Relaxed surfaces of YLaN2 (R-3m)

Miller indices refer to the conventional cell with roughly a = 3.6 Å, c = 17.6 Å. A slab's termination, or an adsorbate's site, needn't be the most stable one. Unless it was free, the lattice is the bulk crystal's, which may come from another functional.

A (10-14) slab (6 La, 12 N and 6 Y atoms), relaxed in r2SCAN:
24
Lattice="3.5984 0 0 0 7.2307 0 0 0 28.4962" pbc="T T F"
La 1.799 1.757 7.815
N 0 3.76 8.022
Y 1.799 5.436 8.043
N 0 7.229 8.043
Y 0 0.017 10.399
N 1.799 1.734 10.354
La 0 3.561 10.417
N 1.799 5.526 10.351
N 0 0.085 12.937
Y 1.799 1.783 13.011
La 1.799 5.41 12.951
N 0 3.537 13.071
N 1.799 1.835 15.425
Y 0 3.589 15.485
La 0 7.193 15.545
N 1.799 5.288 15.559
La 1.799 1.811 18.079
N 0 3.638 18.143
Y 1.799 5.355 18.097
N 0 7.077 18.145
N 1.799 1.612 20.475
N 1.799 5.374 20.453
Y 0 7.167 20.453
La 0 3.615 20.681

A (10-17) slab (14 La, 28 N and 14 Y atoms), relaxed in r2SCAN:
56
Lattice="7.1968 0 0 -1.7992 9.3751 0 0 0 29.4094" pbc="T T F"
La 0.003 5.022 7.831
N 1.599 3.606 8.561
N 5.612 3.604 8.573
Y 3.598 2.328 8.9
Y 0.011 2.004 9.055
N 5.398 0.369 9.432
N 1.836 0.389 9.468
La 1.829 8.066 9.708
La 5.363 7.971 9.791
N -0.001 6.098 9.98
N 3.624 6.303 10.512
Y 1.855 4.613 10.715
Y 5.363 4.577 10.716
N 3.608 2.951 11.073
N -0.006 2.78 11.291
La 1.829 1.046 11.774
La 5.378 1.055 11.778
N 5.424 8.611 12.211
N 1.778 8.58 12.257
Y 3.579 6.951 12.707
Y 0.017 6.994 12.797
N 1.769 5.267 13.127
N 5.42 5.256 13.219
La 0.006 3.514 13.664
La 3.6 3.486 13.724
N 5.364 1.627 14.276
N 1.821 1.676 14.389
Y 7.179 0.008 14.691
Y 1.817 9.368 14.718
N -0.022 7.7 15.02
N 3.632 7.748 15.133
La 1.793 5.861 15.745
La 5.396 5.889 15.685
N 3.576 4.119 16.191
N 0.031 4.108 16.282
Y 1.782 2.381 16.612
Y 5.417 2.424 16.703
N 0.022 0.795 17.153
N 3.572 0.765 17.198
La -0.03 8.329 17.636
La 3.618 8.32 17.631
N 1.805 6.595 18.119
N 5.389 6.424 18.336
Y -0.056 4.762 18.695
Y 3.633 4.798 18.694
N 5.372 3.073 18.897
N 1.8 3.277 19.43
La 3.633 1.404 19.619
La -0.029 1.309 19.701
N -0.037 8.986 19.942
N 3.598 9.006 19.978
Y 1.788 7.371 20.355
Y 5.398 7.048 20.509
N 0.201 5.769 20.849
N 3.384 5.771 20.836
La 1.797 4.353 21.578
